Relaxed structures: amorphous Mg59Al35Ti6 oxide

A learned potential made each cell by melting and quenching, and set its density. DFT then relaxed only the atoms.

A cell of the glass (Al12Mg21O43Ti2), relaxed in r2SCAN:
78
Lattice="9.6194 0 0 0 9.6194 0 0 0 9.6194" pbc="T T T"
Mg 7.956 9.182 0.046
O 6.965 5.325 0.213
Al 3.95 6.284 0.173
Mg 1.104 8.343 0.195
Mg 5.516 1.719 0.362
O 3.809 4.569 0.434
Al 2.809 1.129 0.464
O 2.228 6.71 0.538
O 9.41 0.996 0.789
Mg 1.665 4.602 0.88
O 4.601 7.728 0.924
O 9.122 7.544 1.077
O 6.662 0.418 1.235
Mg 7.917 2.171 1.29
O 3.959 1.942 1.591
O 9.131 4.276 1.634
O 1.998 9.578 1.673
Ti 7.316 4.896 1.887
O 6.476 3.26 2.201
Mg 2.896 7.815 2.201
Mg 5.589 8.769 2.186
Mg 4.311 3.959 2.281
Al 0.396 0.797 2.565
O 2.258 4.413 2.837
O 5.644 5.626 2.796
Al 9.482 7.23 2.807
Mg 3.326 1.124 3.219
O 8.686 1.972 3.175
Mg 0.473 3.47 3.288
O 9.305 8.951 3.321
O 8.127 6.168 3.373
O 1.525 6.919 3.518
O 3.911 8.857 3.608
O 1.525 1.69 3.702
O 6.564 8.31 3.847
Al 6.466 6.535 4.009
Mg 6.915 2.281 4.075
O 4.825 1.796 4.407
Al 2.204 5.312 4.412
Al 8.045 9.065 4.53
O 3.945 4.52 4.907
Mg 5.318 9.517 5.027
Mg 2.682 8.278 5.101
O 0.891 4.26 5.235
O 7.217 0.719 5.358
Mg 1.375 2.023 5.654
O 5.924 6.41 5.693
Ti 4.683 3.095 5.774
O 2.76 6.445 5.829
O 8.705 8.066 5.795
O 6.525 3.149 5.952
O 1.557 9.586 6.155
Al 4.39 5.827 6.426
O 4.196 9.029 6.537
O 3.146 2.2 6.721
Mg 7.49 6.916 6.768
Al 0.225 4.341 6.96
Al 0.133 8.835 6.99
Mg 7.683 1.741 7.071
O 0.079 2.57 7.214
Al 3.095 0.5 7.371
O 4.726 4.306 7.373
O 8.355 5.222 7.419
Mg 2.086 6.566 7.795
O 8.862 0.371 7.98
Mg 6.664 4.204 8.115
O 1.529 4.776 8.054
O 4.095 6.708 8.061
O 0.463 7.53 8.095
Mg 3.101 3.613 8.361
O 7.051 7.851 8.439
Mg 5.134 8.414 8.493
O 1.814 0.275 8.667
Al 0.46 1.55 8.776
O 4.2 0.701 8.882
O 7.009 2.434 8.878
Mg 8.487 6.464 9.133
O 1.805 2.579 9.582

A cell of the glass (Al12Mg21O43Ti2), relaxed in r2SCAN:
78
Lattice="9.6194 0 0 0 9.6194 0 0 0 9.6194" pbc="T T T"
O 6.823 3.277 0.423
Mg 8.833 4.238 0.734
Mg 4.107 1.639 0.871
O 3.2 9.519 0.947
Mg 0.489 1.63 1.098
Mg 3.067 6.135 1.126
O 2.367 2.607 1.16
O 8.057 0.839 1.304
O 9.18 7.696 1.331
O 1.127 5.106 1.514
O 5.651 5.927 1.537
Mg 7.247 7.021 1.699
Ti 7.289 2.278 2.308
O 9.023 3.035 2.273
O 5.413 1.322 2.397
Al 2.103 3.787 2.442
Al 0.418 6.571 2.488
Al 2.55 8.984 2.485
O 2.131 7.264 2.554
O 3.516 4.77 2.706
O 8.419 5.672 2.823
Mg 8.716 9.343 2.815
O 1.093 0.319 2.892
Al 5.229 5.068 3.03
O 6.911 8.357 3.207
O 6.184 3.61 3.397
O 3.973 8.822 3.544
Al 5.586 9.541 3.47
O 7.928 1.375 3.852
O 1.72 3.038 3.986
Mg 9.367 2.714 4.303
Mg 3.323 6.998 4.293
O 5.066 6.157 4.403
O 0.224 6.912 4.398
Mg 5.052 2.324 4.524
Al 8.7 5.54 4.571
Mg 1.657 1.009 4.712
Mg 6.459 7.353 4.888
O 5.833 0.55 5.131
O 9.542 4.317 5.503
O 2.099 8.697 5.463
O 3.452 1.426 5.588
Mg 1.964 4.224 5.609
O 7.349 5.732 5.661
Mg 7.74 0.773 5.796
O 0.055 1.407 5.911
Al 1.093 7.32 5.933
O 4.685 3.627 6.013
O 2.447 6.122 5.99
Al 3.421 9.44 6.339
Al 6.069 4.655 6.401
O 7.251 8.322 6.402
Al 3.761 2.47 7.066
O 7.128 3.38 7.149
O 4.503 8.278 7.101
O 2.188 3.212 7.296
O 0.032 7.391 7.278
Mg 8.994 3.961 7.463
Mg 7.778 6.627 7.55
Mg 0.917 1.518 7.703
O 5.716 5.771 7.71
Mg 3.675 6.36 7.727
Ti 6.189 8.835 7.71
O 2.738 0.531 7.816
O 7.186 0.802 8.038
O 4.792 2.177 8.531
Al 6.567 2.4 8.511
O 8.717 5.44 8.817
O 0.166 2.927 9.014
Mg 0.428 6.865 9.124
O 2.347 7.353 9.091
O 6.967 7.949 9.08
Mg 2.041 3.774 9.189
O 3.56 4.988 9.233
Al 2.261 9.106 9.154
O 0.637 0.172 9.256
Mg 5.516 4.901 9.509
Mg 8.4 9.301 9.461

A cell of the glass (Al12Mg20O42Ti2), relaxed in r2SCAN:
76
Lattice="9.5376 0 0 0 9.5376 0 0 0 9.5376" pbc="T T T"
O 1.198 4.177 0.114
O 6.386 1.272 0.156
Ti 0.365 5.886 0.226
O 4.242 6.365 0.215
O 3.937 2.501 0.304
O 8.698 9.345 0.357
Al 5.677 2.934 0.486
O 8.164 6.408 0.56
O 1.611 7.037 0.73
O 3.193 9.052 0.714
Al 0.197 2.811 0.751
Al 5.788 7.025 0.815
Mg 1.078 9.151 0.994
O 1.197 1.648 1.609
O 8.541 3.58 1.742
Mg 3.12 6.112 1.82
O 5.756 8.518 1.906
Mg 3.051 2.427 2.082
Mg 7.711 9.27 2.075
O 5.833 2.981 2.194
O 6.002 5.916 2.158
Al 3.992 8.882 2.269
Mg 7.928 5.447 2.491
O 3.067 4.344 2.762
O 0.19 8.767 2.827
Al 7.434 2.848 2.914
O 3.894 0.906 2.993
O 0.465 5.758 3.054
O 3.592 7.492 3.234
Mg 5.279 4.477 3.297
O 7.898 1.241 3.399
Mg 0.442 1.105 3.515
Mg 5.723 7.316 3.711
Al 1.585 4.535 3.763
Al 9.5 7.339 3.805
O 7.298 4.165 4.015
O 7.764 7.026 3.975
O 1.141 2.877 4.244
Al 4.369 0.874 4.687
O 5.136 5.718 4.857
O 5.731 9.229 5.056
O 4.647 2.536 5.195
O 2.186 5.342 5.213
Mg 3.041 7.322 5.239
Mg 7.45 0.758 5.345
Mg 7.064 5.563 5.288
O 0.65 7.518 5.445
O 2.981 9.517 5.375
O 0.018 0.843 5.637
Mg 3.838 4.378 5.576
Al 0.697 2.525 5.952
Mg 0.659 5.668 6.369
O 9.346 3.935 6.454
Al 0.299 8.847 6.579
Al 2.726 0.586 6.989
O 7.089 1.754 7.008
Mg 5.349 8.53 6.961
O 1.988 2.177 7.103
Mg 5.228 2.53 7.133
O 3.916 7.221 7.068
O 7.191 5.833 7.175
O 8.215 8.704 7.312
O 4.009 4.146 7.42
O 4.38 0.663 7.605
Mg 7.861 3.665 7.68
O 1.608 8.99 7.771
Mg 5.119 5.639 7.969
O 0.137 6.463 8.062
Al 7.871 7.099 8.239
Mg 2.7 3.372 8.533
Ti 7.829 0.814 8.629
O 6.234 3.896 8.73
O 8.913 2.276 8.827
Mg 2.938 7.611 8.753
O 6.265 7.765 8.773
Mg 4.549 0.633 9.495

A cell of the glass (Al12Mg20O42Ti2), relaxed in r2SCAN:
76
Lattice="9.5376 0 0 0 9.5376 0 0 0 9.5376" pbc="T T T"
O 7.916 9.116 0.138
Mg 0.543 9.412 0.183
Al 6.788 0.93 0.278
Al 1.14 2.886 0.254
Al 0.445 6.257 0.378
O 4.008 7.046 0.486
Al 5.606 7.942 0.451
Mg 4.654 5.029 0.604
O 6.613 4.985 0.642
O 0.866 4.566 0.718
O 0.051 1.688 0.874
O 2.823 2.547 0.886
O 1.273 7.709 1.021
O 6.555 1.451 1.926
Mg 6.705 3.469 1.881
O 8.81 6.251 1.947
O 6.055 7.81 2.119
Mg 2.919 7.336 2.157
O 4.664 4.093 2.4
Mg 8.621 1.305 2.619
Al 3.242 3.007 2.55
Mg 0.229 4.598 2.691
Al 7.347 6.806 2.81
Mg 0.361 7.69 2.898
O 0.779 0.155 3.101
Mg 5.37 0.195 3.178
O 8.215 3.244 3.241
O 1.938 3.812 3.418
O 1.747 6.389 3.374
O 3.563 8.601 3.51
O 3.708 1.609 3.577
O 8.188 8.046 3.783
Ti 2.196 0.349 4.13
O 6.923 5.655 4.051
Mg 5.226 4.819 4.208
O 7.412 0.905 4.373
Al 2.194 5.213 4.649
Al 7.399 2.639 4.764
O 3.94 6.085 5.028
O 5.742 3.167 5.227
Al 3.787 7.833 5.237
O 5.47 8.642 5.173
Ti 7.314 8.797 5.261
O 1.814 1.539 5.465
Mg 3.784 2.426 5.536
O 0.56 5.366 5.577
O 2.111 8.507 5.602
Mg 8.066 5.503 5.699
O 2.743 4.038 5.919
Mg 0.872 3.247 5.998
O 8.501 2.863 6.088
O 8.233 7.453 6.33
Mg 0.696 7.143 6.633
O 7.149 0.054 7.035
Mg 1.776 0.472 7.089
Mg 5.038 6.051 7.129
O 6.789 5.028 7.173
O 4.038 7.771 7.19
O 4.3 1.616 7.255
Mg 5.225 9.421 7.294
Mg 5.756 3.242 7.455
Mg 8.431 1.584 7.59
O 0.072 9.28 7.722
Mg 2.472 4.515 7.794
O 1.265 2.806 8.026
Al 8.046 8.278 8.033
O 1.8 6.408 8.225
O 4.343 4.583 8.292
O 6.345 7.261 8.532
O 6.949 2.271 8.728
Al 7.242 5.701 8.735
O 8.771 6.577 8.683
Al 2.942 7.679 8.664
O 2.481 9.381 8.827
Mg 3.694 1.339 9.129
O 5.231 0.062 9.458

A cell of the glass (Al12Mg20O42Ti2), relaxed in r2SCAN:
76
Lattice="9.5376 0 0 0 9.5376 0 0 0 9.5376" pbc="T T T"
Mg 6.389 2.213 0.067
O 1.222 6.552 0.063
O 3.765 5.621 0.317
O 3.541 9.032 0.307
O 6.601 5.774 0.384
O 9.133 4.487 0.532
O 4.899 3.329 0.685
O 2.307 3.402 0.794
Mg 0.417 2.684 0.911
O 8.042 1.93 1.038
O 0.647 0.175 1.147
Mg 0.382 7.696 1.388
Al 7.873 5.236 1.515
Al 5.14 5.273 1.52
Mg 2.228 5.394 1.646
O 6.959 8.951 1.692
Mg 4.904 9.064 1.829
Al 3.622 2.856 1.865
Ti 8.239 0.631 2.201
O 8.518 6.635 2.345
O 5.077 6.913 2.399
O 6.681 4.349 2.564
O 3.751 1.239 2.695
O 3.794 4.43 2.725
O 1.871 7.031 2.789
Mg 1.682 0.498 2.965
O 0.878 2.377 3.03
Mg 6.85 7.495 3.262
O 9.387 9.148 3.499
O 7.529 1.663 3.644
Mg 3.638 7.3 3.748
Al 6.671 3.184 3.948
Mg 0.218 7.109 4.016
O 5.382 8.9 4.118
Al 4.334 0.782 4.537
Al 0.863 3.242 4.552
Mg 3.978 4.217 4.611
O 5.097 2.543 4.681
O 0.269 4.949 4.734
O 2.753 9.313 4.734
Mg 8.78 0.793 4.901
O 7.9 6.995 5.043
O 7.057 4.162 5.346
O 3.802 6.068 5.305
O 2.395 3.491 5.404
Al 8.284 5.344 5.585
O 0.092 2.276 5.813
Mg 1.855 5.43 6.032
O 1.032 7.368 5.96
Mg 6.192 8.805 6.023
Al 2.283 8.543 6.306
O 7.895 0.101 6.435
O 4.697 0.597 6.423
Mg 5.235 2.724 6.784
Mg 8.716 7.779 6.837
Al 4.62 6.383 6.868
Mg 1.675 2.477 7.182
Mg 8.31 1.932 7.284
O 6.153 7.181 7.314
O 8.684 5.572 7.38
O 3.488 7.677 7.362
O 4.695 4.706 7.503
O 1.871 0.125 7.623
O 6.825 2.977 7.904
O 1.818 4.511 7.886
O 3.591 2.29 8.11
Mg 6.74 4.973 8.1
Ti 4.037 0.449 8.286
O 0.271 1.915 8.552
Al 0.406 5.278 8.693
O 8.839 8.453 8.736
Al 0.52 0.21 8.882
Al 3.489 4.035 8.908
O 5.737 0.408 8.961
Mg 2.975 7.286 9.232
Mg 6.909 8.192 9.176

A cell of the glass (Al12Mg21O43Ti2), relaxed in r2SCAN:
78
Lattice="9.6194 0 0 0 9.6194 0 0 0 9.6194" pbc="T T T"
Mg 9.182 8.979 0.03
O 8.35 1.226 0.164
O 3.749 3.224 0.274
Al 5.216 9.05 0.366
Al 7.37 6.793 0.684
O 4.027 7.754 0.696
Mg 9.511 3.199 0.935
Al 5.056 4.422 0.953
O 0.779 5.048 0.988
Mg 2.174 8.534 1.076
O 2.901 0.754 1.248
Mg 2.383 4.093 1.447
O 8.591 7.66 1.631
O 6.45 5.698 1.686
O 5.658 0.275 1.841
O 5.93 3.175 1.819
Mg 4.463 1.864 1.862
O 0.548 0.057 1.953
Mg 7.213 1.594 1.991
O 3.877 5.067 2.186
O 1.201 2.816 2.388
O 8.296 3.164 2.413
Mg 0.287 6.24 2.409
Al 1.887 1.249 2.636
Mg 3.925 6.944 2.561
Al 7.184 4.465 2.803
O 1.969 7.379 2.885
Al 8.894 8.912 2.881
O 3.57 2.378 3.491
O 7.671 0.317 3.555
O 8.663 5.362 3.706
Mg 9.541 3.443 3.979
Mg 4.16 4.163 3.964
Mg 5.89 9.118 4.066
O 1.976 0.426 4.215
O 6.111 4.451 4.247
O 4.667 7.588 4.206
Al 1.594 8.355 4.346
O 9.47 8.172 4.389
Mg 3.203 1.632 5.226
O 8.012 2.59 5.21
Mg 8.505 6.517 5.381
Mg 8.339 0.145 5.548
O 1.181 3.649 5.536
Mg 5.536 6.299 5.493
O 4.685 0.377 5.621
O 7.094 8.002 5.597
O 3.872 5.116 5.673
Ti 6.725 3.574 5.793
Mg 3.943 8.268 5.947
O 2.029 7.97 6.045
Mg 2.007 5.415 6.172
O 5.206 2.779 6.54
O 7.045 5.361 6.482
O 9.618 1.199 6.806
O 0.286 6.189 6.813
Al 1.063 2.62 6.935
Al 5.295 1.1 7.095
O 6.973 0.57 7.202
O 2.731 2.143 7.231
O 5.161 7.515 7.26
Al 0.733 7.815 7.367
Al 6.888 8.283 7.411
Mg 3.89 3.976 7.61
O 8.706 8.435 7.678
O 7.291 3.249 7.914
Ti 8.337 1.782 8.071
O 2.557 5.378 8.11
Al 6.98 4.952 8.196
O 0.291 3.138 8.484
Mg 4.004 6.626 8.634
O 4.703 0.544 8.667
Mg 0.583 5.283 8.674
O 5.351 5.071 8.885
O 1.311 8.221 8.983
Mg 3.074 1.561 9.085
O 8.163 5.765 9.13
O 6.657 8.14 9.357
